Relaxed structures from a DFT study of an O vacancy in amorphous InGaZnO4 of low density (5.53 g/cm³)

They can include metastable forms and reference structures, such as a clean host or a free molecule. Learned potentials proposed many of the starting structures, and made any amorphous part.

A periodic cell (Ga24In24O95Zn24), relaxed in HSE06:
167
Lattice="13.2654 0 0 0 13.2654 0 0 0 13.2654" pbc="T T T"
O 2.976 5.657 0.045
In 7.639 1.757 0.078
O 11.401 3.038 0.234
Ga 2.832 1.702 0.285
Zn 13.147 2.235 0.743
Zn 10.426 9.524 0.668
O 5.62 4.23 0.806
O 6.747 8.703 0.82
O 3.68 8.624 1.027
O 8.747 10.754 1.037
O 6.287 0.453 1.074
O 7.995 5.76 1.24
O 1.953 0.412 1.336
Zn 10.005 5.977 1.264
O 4.183 11.952 1.258
In 10.037 12.426 1.319
In 5.129 10.013 1.395
Ga 2.333 11.843 1.399
Zn 3.807 4.662 1.511
O 3.224 2.835 1.665
O 8.185 2.822 1.784
Ga 7.597 7.452 1.818
O 9.441 7.839 1.778
O 12.113 12.552 1.778
Zn 10.224 3.056 1.875
Ga 7.123 4.302 1.865
O 11.267 9.806 2.375
Ga 5.422 13.015 2.521
O 10.205 1.265 2.625
O 10.71 4.776 2.607
O 0.16 2.137 2.685
Zn 3.372 7.774 2.684
O 1.436 11.024 2.751
O 4.049 5.965 2.898
Zn 8.074 10.729 2.882
Zn 12.708 10.916 3.012
O 6.148 11.192 2.984
In 2.318 1.635 3.077
Ga 10.212 8.627 3.264
In 12.056 0.721 3.391
O 6.63 7.364 3.391
O 9.203 12.248 3.36
O 3.901 9.848 3.523
O 3.938 0.356 3.572
O 6.707 4.524 3.713
In 8.486 0.929 3.871
Ga 5.526 5.986 3.94
O 6.465 0.521 4.017
O 2.134 7.991 4.113
O 8.749 9.359 4.076
Ga 10.99 5.546 4.209
O 11.235 7.386 4.152
Ga 2 9.89 4.151
Zn 0.006 3.19 4.503
Ga 5.217 10.588 4.541
O 0.051 9.755 4.609
O 12.229 12.314 4.559
O 1.899 2.788 4.675
O 8.944 2.712 4.941
Zn 7.405 8.296 4.917
O 9.31 5.611 5.042
Zn 10.265 11.866 4.99
Ga 4.951 0.43 5.134
Ga 7.996 4.27 5.06
O 12.46 4.858 5.128
O 11.891 1.949 5.154
O 4.804 6.208 5.604
In 2.857 6.967 5.705
In 12.101 8.482 5.702
O 5.937 9.375 5.679
O 2.088 10.901 5.755
O 4.875 11.951 5.781
O 9.419 0.235 5.881
Ga 10.317 1.932 6.015
O 10.907 10.379 5.99
In 13.241 11.308 6.085
O 4.535 1.858 6.182
In 2.949 3.31 6.349
O 2.014 5.178 6.375
O 0.297 7.26 6.521
Ga 0.183 5.459 6.575
O 7.621 7.338 6.625
O 7.21 4.459 6.695
Ga 9.248 6.501 6.71
O 10.567 7.753 7.06
In 3.598 10.791 7.141
Zn 5.833 5.728 7.192
O 2.981 8.407 7.213
O 1.497 2.357 7.493
In 6.393 8.809 7.637
O 12.947 9.812 7.621
Zn 8.564 0.51 7.669
Ga 5.419 2.399 7.737
O 9.827 5.116 7.736
In 10.052 9.643 7.689
O 7.152 1.89 7.805
O 9.949 2.157 7.812
O 4.504 4.062 7.797
Zn 1.065 8.528 7.771
O 13.025 12.421 7.904
O 8.076 9.954 7.997
O 12.98 4.805 8.247
In 8.338 3.622 8.338
O 2.773 12.305 8.273
In 1.211 0.511 8.378
O 5.515 7.105 8.617
O 4.815 9.891 8.612
Ga 0.679 3.364 8.858
Ga 12.643 10.967 9.055
O 4.798 1.515 9.2
In 3.52 7.857 9.213
In 11.08 5.475 9.297
O 10.842 10.607 9.336
O 7.968 12.848 9.251
O 13.036 1.864 9.494
Zn 11.056 2.131 9.468
Zn 3.743 4.625 9.493
O 1.504 8.535 9.615
Zn 7.942 10.88 9.61
Zn 6.285 0.465 9.738
O 2.134 3.42 9.974
Ga 3.22 12.372 10.054
O 2.735 6.14 10.205
O 2.095 0.533 10.338
O 11.749 7.217 10.279
O 11.092 3.808 10.487
O 9.262 6.137 10.523
Zn 6.271 7.401 10.546
O 5.021 12.321 10.512
Zn 3.637 2.026 10.621
O 10.198 0.898 10.662
Ga 8.082 4.697 10.708
In 0.536 7.088 10.748
O 6.986 9.248 10.656
In 5.065 10.191 10.801
O 0.004 10.996 10.774
O 2.998 10.732 10.864
O 4.455 8.189 11.127
Ga 8.742 13.194 11.133
Zn 0.645 1.502 11.239
O 6.555 5.697 11.247
Zn 10.536 10.513 11.217
O 4.296 3.847 11.319
O 8.702 11.346 11.333
Ga 1.43 10.097 11.54
O 7.046 0.6 11.632
O 0.259 5.25 11.592
Ga 10.345 7.179 11.585
In 2.15 4.496 11.834
O 7.49 3.464 12.095
Ga 5.809 4.326 12.247
Zn 11.794 4.519 12.211
O 1.323 8.39 12.241
O 9.775 8.836 12.158
O 3.985 1.079 12.336
Zn 10.86 1.55 12.346
O 12.71 0.811 12.566
In 3.195 7.552 12.647
In 7.78 9.865 12.619
In 5.378 12.849 12.649
O 1.44 2.644 12.714
O 5.825 10.806 12.731
O 10.956 6.125 12.922
O 11.123 11.159 12.917
O 9.323 0.497 13.127
O 1.434 11.219 13.139
In 12.884 12.118 13.069

A periodic cell (Ga24In24O95Zn24), relaxed in r2SCAN:
167
Lattice="13.2654 0 0 0 13.2654 0 0 0 13.2654" pbc="T T T"
In 7.526 1.812 0.079
Ga 2.723 1.628 0.224
O 11.37 3.054 0.197
O 2.799 5.558 0.215
Zn 13.109 2.176 0.661
Zn 10.401 9.557 0.699
O 6.77 8.691 0.759
O 5.634 3.938 0.904
O 3.743 8.46 0.913
O 6.171 0.417 1.002
O 8.706 10.767 1.019
In 5.133 9.941 1.168
In 10.015 12.498 1.217
O 7.983 5.722 1.316
Zn 9.971 6.01 1.32
O 4.137 11.839 1.303
O 1.873 0.362 1.359
Ga 2.297 11.834 1.398
Zn 3.827 4.473 1.492
O 3.226 2.678 1.62
O 12.171 12.568 1.652
Ga 7.548 7.434 1.804
O 9.389 7.867 1.835
O 8.169 2.724 1.906
Zn 10.249 3.078 1.854
Ga 7.114 4.247 1.921
Zn 3.27 7.347 2.333
O 11.361 9.755 2.375
O 10.256 1.255 2.489
Ga 5.316 12.983 2.479
O 0.155 2.18 2.626
O 10.728 4.793 2.62
O 1.457 10.909 2.738
Zn 7.976 10.754 2.821
O 4.109 5.754 2.917
Zn 12.721 11.009 2.869
O 5.973 11.042 3.005
In 2.284 1.607 3.098
O 9.088 12.303 3.239
In 12.086 0.715 3.293
Ga 10.208 8.664 3.276
O 6.622 7.425 3.408
O 3.886 0.286 3.628
In 8.43 1.047 3.625
O 6.76 4.562 3.751
O 6.431 0.55 3.858
O 2.436 8.032 3.918
Ga 5.558 6.01 3.992
O 11.31 7.44 4.121
O 8.82 9.518 4.124
Ga 2.004 9.819 4.117
Ga 11.084 5.577 4.215
O 12.039 12.21 4.343
Zn 0.01 3.184 4.545
O 1.899 2.826 4.676
Ga 5.343 10.761 4.746
O 8.976 2.685 4.886
Zn 7.488 8.348 4.918
Zn 10.122 11.745 4.855
Ga 8.085 4.292 5.028
O 0.405 9.952 5.014
O 3.481 10.48 4.985
Ga 5.026 0.537 5.119
O 11.912 1.886 5.089
O 12.554 4.915 5.141
O 9.464 5.571 5.136
In 12.192 8.586 5.631
O 4.882 6.307 5.661
In 2.945 7.122 5.728
O 6.032 9.389 5.702
O 9.393 0.121 5.817
Ga 10.313 1.784 5.915
O 11.05 10.436 6.023
O 5.251 12.179 5.959
O 4.58 2.007 6.102
In 13.097 11.706 6.122
In 2.946 3.365 6.381
O 2.11 5.29 6.368
O 0.479 7.424 6.381
O 7.274 4.48 6.636
Ga 0.291 5.61 6.559
O 7.791 7.369 6.603
Ga 9.386 6.494 6.793
O 10.754 7.744 7.036
In 3.832 10.714 7.085
Zn 5.872 5.656 7.285
O 3.023 8.586 7.268
Zn 8.445 0.332 7.511
O 1.423 2.373 7.464
O 7.187 1.832 7.59
O 10.069 2.046 7.724
Ga 5.486 2.463 7.698
In 6.538 8.725 7.696
In 10.191 9.619 7.738
In 1.154 0.294 7.814
O 4.548 4.108 7.837
Zn 1.048 8.786 7.767
O 13.165 10.283 7.83
O 9.836 5.155 7.963
O 8.214 9.945 7.965
In 8.482 3.471 8.085
O 2.761 12.127 8.094
O 13.093 4.891 8.21
O 5.151 10.054 8.515
O 5.567 7.045 8.665
O 12.545 13.005 8.788
Ga 0.74 3.369 8.865
Zn 11.311 1.259 9.115
O 4.777 1.536 9.097
In 3.488 7.633 9.226
O 7.893 12.839 9.187
Ga 12.582 11.232 9.309
In 11.36 5.211 9.357
O 1.385 7.868 9.352
O 10.834 10.598 9.423
Zn 6.21 0.436 9.623
O 7.366 4.142 9.621
Zn 7.941 10.871 9.568
Zn 4.027 4.513 9.679
O 12.697 2.497 9.785
Ga 3.078 12.379 9.911
O 1.934 0.56 9.967
O 2.217 3.446 9.955
O 11.469 7.122 10.299
O 4.904 12.366 10.409
O 10.056 1.037 10.549
Zn 3.555 1.954 10.52
O 3.07 5.999 10.547
O 7.039 9.254 10.617
In 5.076 10.239 10.631
Zn 6.55 7.274 10.734
O 2.894 10.719 10.689
O 10.304 4.222 10.847
In 0.272 7.171 10.911
O 4.394 8.358 10.944
Zn 0.566 1.474 11.039
Ga 8.471 4.611 10.975
O 8.453 6.487 11.028
O 13.232 10.88 11.001
Ga 8.657 0.009 11.091
Zn 10.447 10.532 11.261
O 8.643 11.433 11.31
O 4.377 3.634 11.44
O 0.067 5.163 11.408
O 6.95 0.717 11.56
Ga 10.068 7.179 11.595
Ga 1.528 10.043 11.683
In 2.057 4.481 11.831
O 5.659 6.207 12.099
O 3.689 0.85 12.197
Zn 10.806 1.668 12.186
O 1.469 8.291 12.168
O 9.742 8.897 12.206
Zn 11.676 4.616 12.337
O 12.634 0.815 12.422
O 7.559 3.704 12.351
Ga 5.788 4.407 12.356
In 3.69 7.142 12.44
In 5.312 12.881 12.517
O 1.363 2.6 12.648
In 7.774 9.886 12.555
O 5.798 10.841 12.623
O 11.036 11.215 12.938
In 12.871 12.104 12.897
O 9.25 0.593 13.037
O 10.877 6.263 12.964
O 1.438 11.183 13.183

A periodic cell (Ga24In24O95Zn24), relaxed in HSE06:
167
Lattice="13.2654 0 0 0 13.2654 0 0 0 13.2654" pbc="T T T"
In 7.539 1.783 0.094
Ga 2.731 1.632 0.236
O 11.371 3.063 0.2
O 2.846 5.549 0.192
Zn 13.117 2.207 0.665
Zn 10.401 9.56 0.69
O 6.777 8.705 0.77
O 5.658 3.958 0.879
O 3.798 8.394 0.901
O 6.157 0.406 1
O 8.7 10.771 1.015
In 5.121 9.928 1.156
In 10.007 12.486 1.227
O 7.99 5.731 1.319
Zn 9.981 6.022 1.319
O 4.126 11.806 1.321
O 1.896 0.373 1.386
Ga 2.288 11.842 1.405
Zn 3.853 4.462 1.491
O 3.242 2.675 1.633
O 12.141 12.573 1.66
Ga 7.556 7.44 1.806
O 9.392 7.869 1.839
O 8.166 2.723 1.897
Zn 10.252 3.082 1.86
Ga 7.126 4.25 1.91
Zn 3.231 7.333 2.335
O 11.361 9.753 2.368
O 10.248 1.267 2.521
Ga 5.318 12.966 2.481
O 0.155 2.165 2.634
O 10.738 4.806 2.622
O 1.461 10.893 2.736
Zn 7.975 10.758 2.824
O 4.112 5.752 2.909
Zn 12.718 11.01 2.871
O 5.961 11.038 3.014
In 2.297 1.617 3.104
O 9.093 12.306 3.238
In 12.076 0.717 3.298
Ga 10.214 8.67 3.272
O 6.625 7.418 3.403
O 3.895 0.291 3.62
In 8.434 1.039 3.65
O 6.766 4.571 3.739
O 6.437 0.547 3.856
O 2.438 8.03 3.937
Ga 5.554 6.01 3.981
O 11.311 7.457 4.135
O 8.818 9.51 4.111
Ga 1.994 9.815 4.127
Ga 11.095 5.595 4.212
O 12.059 12.22 4.353
Zn 0.004 3.184 4.53
O 1.897 2.817 4.679
Ga 5.323 10.764 4.751
O 8.968 2.691 4.889
Zn 7.476 8.357 4.909
Zn 10.145 11.768 4.865
Ga 8.092 4.306 5.013
O 0.391 9.946 5.007
O 3.469 10.459 5.017
Ga 5.025 0.538 5.109
O 11.903 1.892 5.087
O 12.563 4.924 5.131
O 9.472 5.58 5.126
O 4.873 6.316 5.647
In 12.186 8.593 5.649
In 2.947 7.129 5.747
O 6.027 9.401 5.703
O 9.386 0.138 5.809
Ga 10.309 1.796 5.914
O 11.051 10.436 6.036
O 5.232 12.182 5.951
O 4.56 1.998 6.095
In 13.134 11.703 6.12
In 2.936 3.366 6.374
O 2.108 5.295 6.354
O 0.451 7.423 6.404
O 7.294 4.519 6.621
Ga 0.292 5.61 6.558
O 7.783 7.387 6.598
Ga 9.371 6.507 6.776
O 10.728 7.764 7.035
In 3.823 10.707 7.104
Zn 5.859 5.662 7.269
O 3.025 8.558 7.304
Zn 8.428 0.364 7.509
O 1.446 2.373 7.48
O 7.175 1.86 7.55
O 10.048 2.056 7.718
Ga 5.465 2.441 7.688
In 6.52 8.733 7.681
In 10.17 9.63 7.732
In 1.16 0.296 7.801
O 4.549 4.095 7.822
Zn 1.032 8.749 7.824
O 13.201 10.29 7.843
O 9.825 5.166 7.94
O 8.203 9.919 7.991
In 8.47 3.487 8.055
O 2.771 12.13 8.094
O 13.074 4.867 8.195
O 5.152 10.063 8.523
O 5.581 7.058 8.674
O 12.522 13.021 8.718
Ga 0.743 3.366 8.871
Zn 11.306 1.274 9.12
O 4.782 1.527 9.099
O 7.883 12.847 9.186
In 11.341 5.245 9.316
In 3.474 7.598 9.256
Ga 12.565 11.267 9.28
O 1.377 7.74 9.351
O 10.842 10.579 9.412
Zn 6.195 0.418 9.648
O 7.403 4.112 9.628
Zn 7.904 10.874 9.569
Zn 4.054 4.477 9.681
O 12.72 2.478 9.787
Ga 3.067 12.372 9.91
O 1.939 0.559 9.963
O 2.216 3.456 9.969
O 11.453 7.118 10.283
O 4.89 12.346 10.425
Zn 3.556 1.942 10.53
O 10.068 1.01 10.567
O 3.152 5.97 10.576
O 7.001 9.246 10.645
In 5.041 10.218 10.644
Zn 6.639 7.239 10.658
O 2.859 10.728 10.694
O 10.345 4.224 10.814
In 0.218 7.201 10.941
Ga 8.516 4.579 10.968
O 8.495 6.456 10.983
O 4.288 8.381 10.976
O 13.214 11.006 10.98
Ga 8.655 -0.001 11.086
Zn 0.583 1.48 11.052
Zn 10.442 10.531 11.253
O 8.634 11.424 11.3
O 4.436 3.601 11.42
O 0.089 5.196 11.44
O 6.957 0.695 11.58
Ga 10.071 7.182 11.587
Ga 1.464 10.106 11.681
In 2.051 4.506 11.822
O 5.761 6.174 12.046
O 3.694 0.844 12.216
Zn 10.814 1.646 12.208
O 1.219 8.409 12.203
O 9.727 8.894 12.196
O 7.606 3.664 12.343
Ga 5.843 4.366 12.323
Zn 11.684 4.621 12.323
O 12.651 0.834 12.442
In 3.865 7.054 12.457
In 5.309 12.873 12.52
In 7.764 9.894 12.557
O 5.782 10.838 12.626
O 1.388 2.619 12.661
O 11.029 11.219 12.935
In 12.842 12.129 12.905
O 10.868 6.261 12.95
O 9.255 0.58 13.056
O 1.413 11.243 13.185
